Relaxed structures from a DFT study of a Si dangling bond (backed by two Si and one O) near the interface of La-doped HfO2/SiO2 on Si(001)

They can include metastable forms and reference structures, such as a clean host or a free molecule. Learned potentials proposed many of the starting structures, and made any amorphous part.

A reaction's end (H5Hf29La4O128Si122, net moment 1 μB), relaxed in r2SCAN:
288
Lattice="10.8885 0 0 0 10.8885 0 -0.2157 0.2866 38.3443" pbc="T T T"
Si 7.353 1.499 0.148
Si 6.433 6.602 0.33
Si 3.564 9.48 0.291
Si 9.258 3.97 0.471
Si 4.3 4.35 0.515
Si 1.65 7.013 0.457
Si 9.952 10.038 0.497
Si 0.694 0.96 0.61
Si 5.533 2.626 1.497
Si 5.326 8.327 1.525
Si 8.019 5.508 1.709
Si -0.005 8.209 1.652
Si 2.507 0.038 1.778
Si 8.255 0.091 1.797
Si 10.764 2.78 1.824
Si 2.781 5.526 1.857
Si 4.044 1.417 2.941
Si 6.73 4.055 3.042
Si 9.451 6.878 2.992
Si 6.738 9.597 2.963
Si 1.324 4.145 3.084
Si 4.09 6.982 3.11
Si 1.261 9.531 3.17
Si 9.447 1.482 3.251
Si 5.373 0.059 4.354
Si 2.709 2.769 4.389
Si 5.407 5.501 4.394
Si 10.814 5.522 4.392
Si 8.094 8.234 4.364
Si 10.82 0.051 4.503
Si 8.056 2.816 4.53
Si 2.673 8.231 4.5
Si 1.345 1.417 5.793
Si 6.692 1.405 5.803
Si 4.025 4.159 5.766
Si 9.475 4.181 5.804
Si 1.286 6.852 5.8
Si 6.78 6.852 5.762
Si 4.047 9.614 5.793
Si 9.43 9.571 5.795
Si 10.841 2.791 7.127
Si 2.655 5.49 7.145
Si 5.404 8.219 7.12
Si 8.08 10.935 7.146
Si 2.69 0.067 7.169
Si 5.359 2.796 7.155
Si 8.127 5.529 7.171
Si 10.818 8.229 7.152
Si 4.013 1.441 8.535
Si 9.461 1.42 8.481
Si 1.301 4.133 8.508
Si 6.753 4.147 8.51
Si 4.032 6.865 8.488
Si 9.479 6.881 8.537
Si 1.31 9.588 8.513
Si 6.738 9.579 8.515
Si -0.042 0.095 9.854
Si 5.392 0.077 9.867
Si 2.633 2.777 9.887
Si 8.094 2.756 9.867
Si -0.044 5.5 9.867
Si 5.386 5.509 9.866
Si 2.68 8.216 9.869
Si 8.106 8.239 9.878
Si 4.015 4.128 11.212
Si 9.492 4.103 11.192
Si 1.336 6.832 11.236
Si 6.753 6.867 11.234
Si 4.034 9.615 11.217
Si 9.47 9.64 11.192
Si 1.288 1.438 11.288
Si 6.715 1.428 11.28
Si 8.112 5.421 12.519
Si -0.049 8.259 12.488
Si 5.291 2.776 12.643
Si 2.688 5.438 12.618
Si 5.407 8.279 12.572
Si 2.693 10.968 12.61
Si 8.137 10.98 12.607
Si 10.813 2.813 12.661
Si 9.508 6.825 13.761
Si 6.706 4.142 13.935
Si 4.068 6.866 13.884
Si 1.304 9.598 13.888
Si 9.426 1.489 14.038
Si 6.794 9.616 13.969
Si 3.94 1.424 14.116
Si 1.337 4.089 14.075
Si 7.977 7.924 15.099
Si 2.499 8.025 15.146
Si 0.04 0.154 15.16
Si 0.238 5.849 15.15
Si 5.661 5.796 15.233
Si 5.638 0.289 15.306
Si 7.774 2.61 15.351
Si 2.658 2.825 15.621
O 6.831 6.888 15.644
O 1.361 6.95 15.615
O 6.706 1.439 15.8
H 3.688 3.796 16.078
O 8.898 8.343 16.387
H 10.45 10.477 16.433
H 5.102 5.291 16.506
O 3.212 8.553 16.517
O 10.465 5.426 16.578
O 8.227 3.409 16.702
O 5.061 10.464 16.662
O 1.936 2.298 17.029
Si 3.806 9.765 17.391
O 2.64 10.812 17.678
Si 8.889 8.284 17.985
Si 8.141 3.944 18.224
Si 10.515 5.614 18.164
Si 1.865 1.219 18.264
O 7.229 5.277 18.385
O 7.401 7.94 18.498
O 9.378 9.711 18.508
O 0.321 0.773 18.555
O 9.871 7.083 18.591
O 9.624 4.388 18.728
O 1.112 5.583 18.795
O 4.325 9.157 18.803
O 7.519 2.769 19.118
O 5.173 6.676 19.106
Si 6.795 6.603 19.213
Si 10.293 10.663 19.451
O 2.513 1.671 19.677
Si 4.268 7.838 19.771
O 5.717 0.965 19.897
O 2.792 7.214 20.04
O 3.214 4.651 20.146
Si 2.048 5.766 20.105
O 0.336 9.563 20.245
Si 6.561 2.263 20.309
O 9.39 0.582 20.484
O 5.589 3.549 20.693
O 7.278 6.662 20.752
O 2.881 9.876 20.882
O 5.104 8.444 21.045
Hf 4.761 10.578 21.08
O 0.575 3.086 21.255
Si 4.266 4.277 21.324
O 1.054 5.65 21.409
La 9.931 7.398 21.484
Si 1.413 9.769 21.486
Hf 2.112 1.932 21.635
O 9.481 4.99 21.576
O 8.468 9.175 21.645
O 7.448 2.077 21.658
Si 0.036 4.401 21.975
O 4.918 5.542 22.092
O 1.077 0.293 22.235
Hf 8.371 0.269 22.152
O 3.93 0.936 22.323
Hf 6.79 8.283 22.329
O 3.439 3.395 22.387
O 1.083 8.533 22.425
O 6.317 10.393 22.384
La 7.329 4.578 22.515
O 7.836 6.797 23.152
O 9.633 0.547 23.588
O -0.004 4.144 23.56
O 2.647 6.804 23.687
O 10.22 7.415 23.763
O 5.295 8.123 23.834
O 1.955 1.981 23.925
Hf 4.49 6.361 23.925
O 5.778 2.605 24.059
Hf 3.994 1.778 24.194
O 7.573 9.112 24.339
Hf 1.157 7.86 24.44
O 6.213 5.177 24.482
Hf 0.485 0.802 24.561
O 1.363 9.904 24.944
Hf 8.645 7.473 24.976
O 4.173 10.824 25.003
Hf 5.868 9.732 25.252
O 0.801 6.031 25.447
Hf 10.715 4.29 25.524
O 8.998 5.479 25.578
O 10.384 2.161 25.741
Hf 5.986 3.682 25.787
O 4.179 5.844 25.861
O 4.204 2.682 26.17
O 9.855 8.464 26.247
O 2.252 7.926 26.3
O 7.694 2.968 26.4
O 4.811 8.672 26.564
Hf 2.778 9.871 26.559
O 6.67 10.898 26.64
O 1.885 0.872 26.709
O 1.529 3.988 26.806
Hf 2.319 5.93 26.787
O 7.43 7.399 26.822
Hf 9.159 1.983 27.434
O 6.32 5.041 27.362
Hf 5.396 6.862 27.35
O 9.875 4.094 27.535
Hf 8.304 5.46 27.546
O 9.683 10.911 27.728
Hf 3.181 1.986 27.812
O 4.066 10.896 27.939
Hf 9.011 8.796 27.997
O 3.796 5.958 28.294
O 1.079 6.133 28.406
O 1.725 9.562 28.411
Hf 6.147 0.351 28.522
O 9.24 6.817 28.694
O -0.147 2.141 28.805
Hf 0.67 4.055 28.807
O 7.612 1.784 28.94
O 5.037 2.132 29.043
O 7.415 9.612 29.025
Hf 0.353 11.06 29.147
O 2.514 3.389 29.151
O 5.778 7.236 29.291
O 8.036 4.65 29.432
O 10.351 9.166 29.488
O 2.268 0.925 29.572
Hf 1.149 7.734 29.7
O 3.212 8.019 29.814
Hf 3.248 10.039 29.968
Hf 6.702 3.296 30.13
O 5.254 10.223 30.142
Hf 4.131 6.176 30.241
O 5.107 4.437 30.522
Hf 6.466 8.637 30.627
O -0.052 4.645 30.656
O 2.175 5.799 30.841
Hf 9.085 5.898 30.816
O 8.103 7.622 30.902
O -0.17 7.152 31.027
La 3.588 2.351 31.142
O -0.082 0.531 31.159
O 1.5 9.25 31.193
O 6.112 2.01 31.647
O 1.186 2.908 31.74
O 5.113 7.445 31.743
O 7.86 4.273 31.843
Si 1.344 4.688 31.801
O 3.354 10.893 31.861
La 9.77 8.976 31.987
Si 0.059 1.791 32.172
O 9.448 2.341 32.288
O 2.95 4.311 32.539
O 7.248 9.602 32.455
O 9.26 6.543 32.935
Si 8.489 3.389 33.056
Hf 2.293 9.698 33.06
O 0.669 5.239 33.154
Si 6.034 1.969 33.272
Si 4.635 7.442 33.31
O 3.102 7.931 33.355
O 4.828 3.042 33.614
O 0.537 1.332 33.678
O 4.804 5.869 33.742
O 5.769 0.465 33.806
Si 3.983 4.457 33.776
O 7.39 2.555 33.902
Si 10.15 5.608 33.874
O 0.306 9.728 33.872
Si 6.48 9.868 33.868
O 9.335 4.222 34.13
O 5.506 8.57 34.096
O 3.071 10.658 34.622
Si 0.055 11.09 34.768
O 3.262 4.454 35.195
O 7.407 9.893 35.213
O 9.434 0.542 35.252
O 10.509 6.188 35.334
Si 2.63 0.406 36.012
O 2.766 2.023 36.024
O 1.007 11.011 36.077
Si 8.257 10.824 36.23
Si 2.51 3.583 36.313
O 0.96 4.064 36.325
Si 0.104 5.409 36.661
O 7.264 0.983 37.024
O 3.478 10.642 37.245
H 6.857 7.409 37.439
O 9.058 9.966 37.36
O 9.706 4.987 37.526
O 0.978 6.479 37.481
H 0.841 1.806 37.645
O 3.163 3.941 37.727
O 8.035 3.117 38.209
O 5.103 5.753 38.204
O 2.425 8.474 38.235

A reaction's end (H5Hf29La4O128Si122, net moment 1 μB), relaxed in HSE06:
288
Lattice="10.8885 0 0 0 10.8885 0 -0.2157 0.2866 38.3443" pbc="T T T"
Si 7.347 1.503 0.163
Si 6.424 6.608 0.34
Si 3.552 9.476 0.303
Si 9.245 3.971 0.472
Si 4.3 4.355 0.53
Si 1.635 7.02 0.472
Si 9.938 10.038 0.527
Si 0.677 0.954 0.633
Si 5.531 2.629 1.508
Si 5.312 8.328 1.532
Si 8.012 5.513 1.712
Si 10.877 8.215 1.673
Si 2.498 0.038 1.786
Si 8.243 0.098 1.814
Si 10.748 2.783 1.83
Si 2.771 5.528 1.863
Si 4.034 1.421 2.942
Si 6.725 4.061 3.044
Si 9.44 6.881 2.998
Si 6.722 9.601 2.966
Si 1.311 4.147 3.084
Si 4.078 6.987 3.112
Si 1.254 9.54 3.18
Si 9.436 1.491 3.258
Si 5.359 0.063 4.352
Si 2.696 2.771 4.384
Si 5.398 5.507 4.387
Si 10.802 5.526 4.39
Si 8.08 8.239 4.359
Si 10.813 0.062 4.502
Si 8.045 2.824 4.532
Si 2.663 8.235 4.501
Si 4.012 4.165 5.748
Si 1.335 1.425 5.794
Si 6.679 1.411 5.795
Si 9.463 4.188 5.801
Si 1.273 6.856 5.792
Si 6.767 6.857 5.757
Si 4.034 9.62 5.789
Si 9.419 9.581 5.779
Si 8.072 0.054 7.127
Si 5.342 2.804 7.134
Si 10.827 2.8 7.121
Si 2.645 5.494 7.125
Si 5.39 8.225 7.111
Si 10.805 8.24 7.131
Si 2.68 0.07 7.164
Si 8.115 5.535 7.162
Si 9.445 1.426 8.466
Si 4.004 1.452 8.518
Si 1.292 4.147 8.491
Si 6.732 4.151 8.488
Si 4.016 6.866 8.469
Si 9.468 6.898 8.513
Si 1.294 9.589 8.499
Si 6.732 9.588 8.491
Si -0.056 0.101 9.832
Si 5.397 0.093 9.835
Si 8.065 2.758 9.842
Si -0.048 5.529 9.836
Si 5.371 5.514 9.844
Si 2.659 8.208 9.849
Si 2.619 2.787 9.864
Si 8.091 8.246 9.854
Si 9.468 4.13 11.121
Si 4 4.136 11.187
Si 1.318 6.839 11.243
Si 6.739 6.872 11.207
Si 4.036 9.616 11.15
Si 9.452 9.645 11.163
Si 1.273 1.447 11.256
Si 6.699 1.434 11.277
Si 8.104 5.429 12.479
Si 5.392 8.288 12.525
Si 10.815 8.283 12.479
Si 2.707 10.958 12.534
Si 5.256 2.781 12.628
Si 10.768 2.847 12.581
Si 2.671 5.419 12.611
Si 8.134 10.981 12.587
Si 9.489 6.825 13.74
Si 4.042 6.889 13.838
Si 1.297 9.641 13.834
Si 6.699 4.143 13.887
Si 6.771 9.616 13.928
Si 9.425 1.513 13.982
Si 1.296 4.057 14.047
Si 3.9 1.416 14.086
Si 0.312 0.469 15.069
Si 0.234 5.846 15.117
Si 7.943 7.922 15.072
Si 2.474 8.06 15.098
Si 5.63 5.792 15.155
Si 5.62 0.294 15.267
Si 7.768 2.616 15.312
Si 1.977 2.171 15.406
O 1.35 6.963 15.541
O 6.792 6.881 15.609
O 6.702 1.436 15.739
O 8.865 8.371 16.346
H -0.092 10.859 16.401
O 3.166 8.6 16.473
O 10.488 5.428 16.552
O 5.054 10.464 16.622
O 8.21 3.412 16.669
O 1.998 2.352 17.073
Si 3.796 9.781 17.359
H 5.029 2.851 17.487
H 4.646 3.479 17.606
O 2.662 10.854 17.677
Si 8.911 8.307 17.944
Si 10.521 5.628 18.134
Si 8.13 3.968 18.184
Si 1.906 1.254 18.3
O 7.232 5.309 18.346
O 9.442 9.73 18.433
O 9.887 7.102 18.538
O 7.438 7.97 18.5
O 0.368 0.8 18.6
O 9.612 4.414 18.689
O 1.109 5.595 18.782
O 4.312 9.161 18.764
O 7.508 2.806 19.09
O 5.195 6.708 19.077
Si 6.814 6.63 19.19
Si 10.308 10.67 19.43
O 2.558 1.691 19.708
Si 4.277 7.857 19.744
O 5.704 1.004 19.893
O 2.808 7.219 20.009
O 3.211 4.662 20.132
Si 2.051 5.781 20.084
Si 6.557 2.298 20.285
O 0.323 9.567 20.252
O 9.36 0.57 20.433
O 5.599 3.589 20.683
O 7.284 6.666 20.734
O 2.876 9.884 20.867
O 5.109 8.476 21.012
Hf 4.749 10.605 21.064
O 0.584 3.109 21.266
Si 4.266 4.3 21.308
O 1.061 5.675 21.389
La 9.94 7.423 21.501
Si 1.413 9.782 21.478
O 7.454 2.113 21.625
O 9.499 5.021 21.595
Hf 2.12 1.957 21.661
O 8.476 9.181 21.661
Si 0.054 4.429 21.98
Hf 8.36 0.291 22.113
O 4.902 5.575 22.067
O 1.075 0.304 22.224
O 3.917 0.922 22.347
Hf 6.782 8.309 22.33
O 6.328 10.408 22.333
O 3.465 3.405 22.374
La 7.323 4.633 22.446
O 1.088 8.55 22.424
O 7.816 6.81 23.154
O 9.617 0.574 23.551
O 0.035 4.177 23.564
O 2.642 6.815 23.703
O 10.212 7.456 23.765
O 5.287 8.13 23.827
O 1.956 1.98 23.919
Hf 4.483 6.366 23.921
O 5.791 2.485 24.108
Hf 3.989 1.735 24.232
O 7.551 9.112 24.345
O 6.165 5.104 24.424
Hf 1.155 7.881 24.442
Hf 0.459 0.809 24.523
Hf 8.641 7.483 24.981
O 1.339 9.931 24.957
O 4.165 10.789 25.037
Hf 5.867 9.711 25.296
Hf 10.722 4.309 25.526
O 0.786 6.063 25.457
O 8.998 5.489 25.58
O 10.395 2.161 25.737
Hf 6.012 3.637 25.767
O 4.177 5.894 25.864
O 4.218 2.68 26.19
O 2.231 7.954 26.299
O 9.821 8.481 26.262
O 7.725 2.976 26.417
O 4.808 8.658 26.592
Hf 2.772 9.886 26.58
O 1.926 0.879 26.74
O 6.666 10.882 26.673
O 1.522 4.032 26.804
Hf 2.315 5.962 26.787
O 7.419 7.386 26.82
O 6.316 5.03 27.329
Hf 9.181 1.984 27.448
Hf 5.395 6.848 27.363
O 9.886 4.097 27.539
Hf 8.298 5.445 27.541
Hf 3.22 1.968 27.847
O 9.69 10.915 27.765
Hf 9.013 8.79 28.025
O 4.08 10.876 27.975
O 3.79 5.966 28.3
O 1.089 6.148 28.417
O 1.736 9.564 28.446
Hf 6.163 0.333 28.557
O 9.226 6.805 28.697
O -0.127 2.144 28.806
Hf 0.69 4.064 28.801
O 7.617 1.782 28.952
O 5.046 2.108 29.078
O 7.418 9.594 29.052
O 2.523 3.377 29.152
Hf 0.36 11.064 29.178
O 5.779 7.216 29.313
O 8.023 4.647 29.431
O 10.361 9.161 29.506
O 2.281 0.922 29.599
Hf 1.158 7.739 29.722
O 3.214 8.013 29.857
Hf 3.257 10.036 29.992
Hf 6.702 3.289 30.146
Hf 4.133 6.166 30.249
O 5.266 10.199 30.17
O 5.102 4.421 30.528
O -0.045 4.633 30.657
Hf 6.469 8.611 30.654
Hf 9.092 5.891 30.808
O 2.182 5.768 30.853
O 8.116 7.616 30.915
O -0.168 7.14 31.028
O -0.09 0.536 31.179
La 3.583 2.355 31.163
O 1.498 9.251 31.218
O 6.1 2.012 31.666
O 1.185 2.9 31.763
O 7.866 4.267 31.842
Si 1.338 4.674 31.81
O 5.118 7.418 31.768
O 3.352 10.896 31.877
La 9.779 8.947 32.007
Si 0.053 1.789 32.196
O 9.449 2.347 32.313
O 7.269 9.581 32.483
O 2.945 4.296 32.564
O 9.272 6.553 32.94
Si 8.483 3.395 33.066
Hf 2.298 9.703 33.08
O 0.657 5.227 33.158
Si 6.031 1.965 33.288
Si 4.639 7.432 33.333
O 3.117 7.943 33.377
O 4.822 3.03 33.633
O 0.522 1.322 33.698
O 5.79 0.455 33.814
Si 3.977 4.444 33.798
O 4.791 5.86 33.769
O 7.382 2.566 33.909
Si 10.146 5.61 33.88
O 0.304 9.723 33.885
Si 6.494 9.856 33.888
O 9.315 4.238 34.139
O 5.519 8.558 34.11
O 3.06 10.675 34.639
Si 0.047 11.077 34.785
O 3.261 4.437 35.215
O 7.398 9.884 35.244
O 9.428 0.519 35.275
O 10.513 6.184 35.339
Si 2.616 0.406 36.032
O 2.743 2.02 36.063
O 0.997 11.002 36.092
Si 2.505 3.582 36.34
Si 8.251 10.815 36.258
O 0.963 4.077 36.357
Si 0.094 5.415 36.675
O 7.262 0.979 37.045
O 3.466 10.635 37.259
H 6.843 7.416 37.447
O 9.046 9.964 37.392
O 9.693 4.983 37.528
O 0.942 6.496 37.502
H 0.808 1.789 37.659
O 3.169 3.94 37.746
O 8.016 3.123 38.221
O 5.098 5.757 38.222
O 2.415 8.472 38.252

A reaction's end (H5Hf29La4O128Si122, net moment 1 μB), relaxed in HSE06:
288
Lattice="10.8885 0 0 0 10.8885 0 -0.2157 0.2866 38.3443" pbc="T T T"
Si 7.354 1.499 0.171
Si 3.558 9.472 0.31
Si 6.435 6.603 0.351
Si 9.255 3.966 0.483
Si 4.31 4.35 0.535
Si 1.643 7.014 0.478
Si 9.945 10.033 0.531
Si 0.685 0.948 0.642
Si 5.54 2.623 1.515
Si 5.32 8.323 1.541
Si 8.021 5.507 1.724
Si -0.004 8.209 1.679
Si 2.506 0.032 1.797
Si 8.25 0.091 1.82
Si 10.757 2.776 1.841
Si 2.779 5.522 1.868
Si 4.044 1.415 2.951
Si 9.45 6.876 3.007
Si 6.731 9.595 2.975
Si 1.322 4.142 3.093
Si 6.732 4.054 3.054
Si 4.085 6.98 3.121
Si 1.261 9.53 3.189
Si 9.444 1.482 3.268
Si 5.37 0.058 4.362
Si 2.708 2.767 4.393
Si 5.405 5.499 4.397
Si 10.813 5.52 4.399
Si 8.091 8.234 4.369
Si 10.819 0.051 4.512
Si 8.053 2.817 4.542
Si 2.671 8.227 4.511
Si 1.344 1.417 5.796
Si 6.688 1.404 5.808
Si 4.023 4.159 5.766
Si 9.474 4.181 5.809
Si 1.283 6.849 5.805
Si 6.777 6.85 5.763
Si 4.044 9.613 5.797
Si 9.427 9.571 5.796
Si 10.839 2.789 7.125
Si 2.654 5.489 7.142
Si 5.402 8.218 7.118
Si 10.815 8.229 7.148
Si 8.078 10.935 7.144
Si 2.688 0.066 7.167
Si 5.356 2.797 7.153
Si 8.125 5.529 7.169
Si 4.01 1.442 8.528
Si 9.459 1.42 8.475
Si 1.299 4.133 8.501
Si 6.751 4.147 8.502
Si 4.03 6.865 8.482
Si 9.476 6.883 8.53
Si 1.307 9.587 8.506
Si 6.735 9.579 8.507
Si -0.044 0.096 9.843
Si 5.39 0.079 9.852
Si 2.629 2.779 9.877
Si 8.091 2.756 9.856
Si -0.046 5.501 9.852
Si 5.385 5.509 9.854
Si 2.676 8.216 9.858
Si 8.103 8.24 9.866
Si 4.012 4.129 11.195
Si 9.491 4.105 11.173
Si 1.332 6.831 11.22
Si 6.752 6.868 11.219
Si 4.031 9.618 11.197
Si 9.466 9.64 11.175
Si 1.284 1.44 11.273
Si 6.711 1.428 11.263
Si 8.112 5.422 12.498
Si -0.055 8.258 12.466
Si 5.404 8.283 12.546
Si 8.136 0.094 12.583
Si 5.286 2.775 12.621
Si 10.811 2.817 12.64
Si 2.685 5.438 12.596
Si 2.692 10.97 12.589
Si 9.506 6.823 13.743
Si 6.701 4.142 13.904
Si 4.062 6.873 13.853
Si 1.298 9.601 13.854
Si 6.792 9.617 13.939
Si 9.419 1.496 14.008
Si 3.938 1.425 14.094
Si 1.339 4.088 14.052
Si 0.043 0.168 15.122
Si 0.244 5.849 15.125
Si 7.966 7.923 15.07
Si 2.493 8.034 15.114
Si 5.651 5.796 15.193
Si 5.639 0.288 15.277
Si 7.767 2.613 15.323
Si 2.657 2.824 15.599
O 6.816 6.889 15.601
O 1.361 6.955 15.576
O 6.706 1.438 15.765
H 3.687 3.796 16.054
O 8.877 8.338 16.363
H 10.445 10.487 16.389
H 5.09 5.287 16.463
O 3.197 8.574 16.481
O 10.488 5.418 16.555
O 5.068 10.454 16.627
O 8.214 3.419 16.671
O 1.943 2.299 17.009
Si 3.811 9.768 17.362
O 2.668 10.832 17.663
Si 8.896 8.276 17.958
Si 10.519 5.61 18.139
Si 1.875 1.225 18.247
Si 8.133 3.952 18.192
O 7.232 5.287 18.371
O 0.337 0.757 18.524
O 7.419 7.943 18.5
O 9.405 9.7 18.464
O 9.876 7.077 18.557
O 9.617 4.391 18.695
O 1.11 5.582 18.782
O 4.322 9.151 18.772
O 7.499 2.78 19.077
O 5.185 6.687 19.094
Si 6.803 6.609 19.204
Si 10.303 10.655 19.415
O 2.5 1.679 19.666
Si 4.273 7.845 19.752
O 5.688 1.001 19.888
O 2.801 7.212 20.012
O 3.209 4.654 20.131
Si 2.049 5.771 20.084
O 0.332 9.563 20.233
Si 6.551 2.288 20.28
O 9.381 0.572 20.428
O 5.6 3.585 20.674
O 7.278 6.657 20.745
O 2.878 9.876 20.86
O 5.107 8.461 21.021
Hf 4.754 10.59 21.06
O 0.578 3.098 21.271
Si 4.265 4.29 21.305
O 1.058 5.664 21.389
La 9.939 7.411 21.501
Si 1.413 9.774 21.467
Hf 2.117 1.94 21.631
O 7.452 2.103 21.616
O 9.495 5.01 21.599
O 8.482 9.176 21.657
Si 0.051 4.419 21.983
Hf 8.371 0.286 22.102
O 4.898 5.558 22.076
O 1.075 0.295 22.212
O 3.915 0.912 22.334
Hf 6.788 8.305 22.332
O 6.336 10.404 22.323
O 3.461 3.384 22.359
O 1.084 8.544 22.415
La 7.319 4.623 22.457
O 7.823 6.806 23.156
O 9.619 0.575 23.546
O 0.034 4.172 23.567
O 2.645 6.817 23.698
O 10.214 7.456 23.767
O 5.29 8.129 23.827
O 1.956 1.973 23.909
Hf 4.485 6.366 23.922
O 5.785 2.508 24.09
Hf 3.988 1.738 24.212
O 7.552 9.111 24.344
O 6.172 5.115 24.433
Hf 1.158 7.88 24.439
Hf 0.461 0.81 24.52
Hf 8.642 7.483 24.983
O 1.343 9.93 24.951
O 4.171 10.795 25.03
Hf 5.867 9.711 25.294
Hf 10.722 4.308 25.528
O 0.79 6.061 25.453
O 9 5.49 25.584
O 10.397 2.16 25.736
Hf 6.009 3.639 25.766
O 4.175 5.891 25.864
O 4.217 2.675 26.182
O 2.231 7.954 26.297
O 9.822 8.482 26.263
O 7.721 2.966 26.409
O 4.807 8.656 26.589
Hf 2.773 9.886 26.577
O 1.924 0.877 26.741
O 6.669 10.877 26.674
O 1.521 4.032 26.804
Hf 2.314 5.963 26.788
O 7.421 7.388 26.822
O 6.318 5.029 27.329
Hf 9.18 1.983 27.445
Hf 5.396 6.847 27.362
O 9.883 4.095 27.54
Hf 8.299 5.449 27.544
Hf 3.222 1.967 27.842
O 9.691 10.914 27.764
Hf 9.014 8.792 28.025
O 4.082 10.876 27.971
O 3.791 5.966 28.3
O 1.088 6.147 28.417
O 1.738 9.563 28.445
Hf 6.163 0.333 28.557
O 9.228 6.808 28.7
O -0.127 2.143 28.805
Hf 0.69 4.061 28.801
O 7.617 1.783 28.951
O 5.047 2.108 29.075
O 2.524 3.375 29.149
O 7.421 9.596 29.055
Hf 0.362 11.064 29.175
O 5.781 7.217 29.312
O 8.024 4.649 29.433
O 10.364 9.162 29.506
O 2.283 0.921 29.597
Hf 1.159 7.739 29.722
O 3.215 8.011 29.857
Hf 3.258 10.035 29.992
Hf 6.704 3.289 30.146
Hf 4.134 6.166 30.249
O 5.266 10.198 30.169
O 5.103 4.421 30.527
O -0.043 4.633 30.657
Hf 6.471 8.611 30.655
Hf 9.094 5.89 30.812
O 2.184 5.766 30.853
O 8.116 7.614 30.919
O -0.166 7.14 31.029
O -0.086 0.535 31.178
La 3.584 2.355 31.159
O 1.5 9.249 31.22
O 6.101 2.011 31.665
O 1.187 2.899 31.763
O 7.869 4.266 31.843
Si 1.34 4.672 31.81
O 5.12 7.417 31.768
O 3.353 10.896 31.878
La 9.781 8.948 32.007
Si 0.056 1.787 32.195
O 9.452 2.344 32.313
O 7.272 9.581 32.485
O 2.948 4.294 32.564
O 9.276 6.551 32.944
Si 8.486 3.392 33.066
Hf 2.301 9.703 33.081
O 0.66 5.224 33.159
Si 6.033 1.963 33.287
Si 4.642 7.431 33.333
O 3.12 7.943 33.378
O 4.825 3.029 33.633
O 0.525 1.32 33.698
O 5.792 0.453 33.814
Si 3.979 4.442 33.798
O 4.792 5.858 33.769
O 7.384 2.563 33.909
Si 10.15 5.606 33.884
O 0.307 9.722 33.886
Si 6.497 9.855 33.89
O 9.318 4.235 34.14
O 5.523 8.556 34.111
O 3.063 10.671 34.644
Si 0.051 11.076 34.787
O 3.263 4.433 35.215
O 7.401 9.885 35.247
O 9.432 0.517 35.279
O 10.518 6.176 35.344
Si 2.621 0.402 36.037
O 2.751 2.016 36.068
O 1.001 11.002 36.094
Si 2.513 3.579 36.343
Si 8.256 10.813 36.262
O 0.97 4.071 36.365
Si 0.101 5.41 36.682
O 7.268 0.977 37.052
O 3.468 10.63 37.265
O 9.052 9.962 37.396
O 9.703 4.978 37.539
O 0.95 6.492 37.505
H 6.855 7.412 37.459
H 0.822 1.783 37.67
O 3.183 3.938 37.746
O 8.027 3.118 38.231
O 5.11 5.752 38.231
O 2.423 8.466 38.26
